Relaxed structures: Zr3VS8

Sheets with different numbers of (0001) layers were taken from layered Zr3VS8, stacked as in the bulk. Each sheet stands free in vacuum, and its atoms and in-plane lattice relaxed.

Zr3VS8 (R-3m), spin-polarized, relaxed in rVV10:
{"group": "R-3m", "cell": {"a": 7.232, "c": 17.793}, "sites": [["S", "6c", 0, 0, 0.2506], ["S", "18h", 0.0172, 0.5086, 0.2474], ["V", "3b", 0, 0, 0.5], ["Zr", "9d", 0, 0.5, 0.5]]}

Zr3VS8 (R-3m), spin-polarized, relaxed in r2SCAN+rVV10:
{"group": "R-3m", "cell": {"a": 7.183, "c": 17.89}, "sites": [["S", "6c", 0, 0, 0.251], ["S", "18h", 0.0169, 0.5084, 0.7459], ["V", "3a", 0, 0, 0], ["Zr", "9e", 0, 0.5, 0]]}

A sheet of Zr3VS8 (R-3m), 1 layer, spin-polarized, relaxed in r2SCAN+D3(BJ):
12
Lattice="7.1844 0 0 -3.5922 6.2218 0 0 0 15.9857" pbc="T T F"
S 5.388 1.037 6.516
S 1.796 1.141 6.576
S 0.09 4.096 6.576
S 3.502 4.096 6.576
Zr 0 0 7.993
Zr 3.592 0 7.993
Zr -1.796 3.111 7.993
V 1.796 3.111 7.993
S 0.09 2.126 9.409
S 3.502 2.126 9.409
S 1.796 5.081 9.409
S -1.796 5.185 9.469

A sheet of Zr3VS8 (R-3m), 1 layer, spin-polarized, relaxed in rVV10:
12
Lattice="7.228 0 0 -3.614 6.2597 0 0 0 15.9857" pbc="T T F"
S 5.421 1.043 6.495
S 1.807 1.151 6.556
S 0.093 4.119 6.556
S 3.521 4.119 6.556
Zr 0 0 7.993
Zr 3.614 0 7.993
Zr -1.807 3.13 7.993
V 1.807 3.13 7.993
S 0.093 2.14 9.43
S 3.521 2.14 9.43
S 1.807 5.109 9.43
S -1.807 5.216 9.491

A sheet of Zr3VS8 (R-3m), 1 layer, spin-polarized, relaxed in r2SCAN+rVV10:
12
Lattice="7.1836 0 0 -3.5918 6.2212 0 0 0 15.9857" pbc="T T F"
S 5.388 1.037 6.516
S 1.796 1.141 6.576
S 0.09 4.095 6.576
S 3.502 4.095 6.576
Zr 0 0 7.993
Zr 3.592 0 7.993
Zr -1.796 3.111 7.993
V 1.796 3.111 7.993
S 0.09 2.126 9.41
S 3.502 2.126 9.41
S 1.796 5.08 9.41
S -1.796 5.184 9.47

A sheet of Zr3VS8 (R-3m), 2 layers, spin-polarized, relaxed in r2SCAN+D3(BJ):
24
Lattice="7.1803 0 0 -3.5901 6.2183 0 0 0 21.9167" pbc="T T F"
S 5.385 1.036 6.501
S 1.795 1.148 6.568
S 0.097 4.09 6.568
S 3.493 4.09 6.568
Zr -1.795 3.116 7.966
V 1.795 3.109 8.037
Zr -3.584 6.215 7.966
Zr -0.006 6.215 7.966
S 0.084 2.121 9.401
S 3.506 2.121 9.401
S 1.795 5.085 9.401
S -1.795 5.182 9.449
S 1.795 3.109 12.468
S -1.795 3.206 12.516
S -3.506 6.17 12.516
S -0.084 6.17 12.516
V -1.795 5.182 13.88
Zr 0.006 2.076 13.951
Zr 3.584 2.076 13.951
Zr 1.795 5.175 13.951
S 1.795 0.925 15.349
S -0.097 4.202 15.349
S 3.687 4.202 15.349
S 5.385 1.036 15.415

A sheet of Zr3VS8 (R-3m), 2 layers, spin-polarized, relaxed in rVV10:
24
Lattice="7.2345 0 0 -3.6172 6.2653 0 0 0 21.9167" pbc="T T F"
S 5.426 1.044 6.483
S 1.808 1.168 6.562
S 0.107 4.115 6.562
S 3.51 4.115 6.562
Zr -1.809 3.148 7.953
Zr -3.604 6.258 7.953
Zr -0.013 6.258 7.953
V 1.808 3.133 8.113
S 0.079 2.134 9.435
S 3.538 2.134 9.435
S 1.808 5.13 9.435
S -1.809 5.221 9.469
S 1.808 3.133 12.448
S -1.809 3.224 12.482
S -3.538 6.22 12.482
S -0.079 6.22 12.482
V -1.809 5.221 13.804
Zr 0.013 2.096 13.964
Zr 3.604 2.096 13.964
Zr 1.808 5.206 13.964
S 1.808 0.921 15.355
S 5.426 1.044 15.433
S -0.107 4.239 15.355
S 3.724 4.239 15.355

A sheet of Zr3VS8 (R-3m), 2 layers, spin-polarized, relaxed in r2SCAN+rVV10:
24
Lattice="7.1838 0 0 -3.5919 6.2213 0 0 0 21.9167" pbc="T T F"
S 5.388 1.037 6.488
S 1.796 1.149 6.554
S 0.096 4.092 6.554
S 3.495 4.092 6.554
Zr -1.796 3.117 7.954
V 1.796 3.111 8.02
Zr -3.586 6.218 7.954
Zr -0.006 6.218 7.954
S 0.084 2.123 9.389
S 3.507 2.123 9.389
S 1.796 5.087 9.389
S -1.796 5.185 9.438
S 1.796 3.111 12.478
S -1.796 3.208 12.528
S -3.507 6.173 12.528
S -0.085 6.173 12.528
V -1.796 5.185 13.897
Zr 0.005 2.077 13.963
Zr 3.586 2.077 13.963
Zr 1.796 5.178 13.963
S 1.796 0.925 15.362
S 5.388 1.037 15.429
S -0.097 4.203 15.362
S 3.688 4.203 15.362
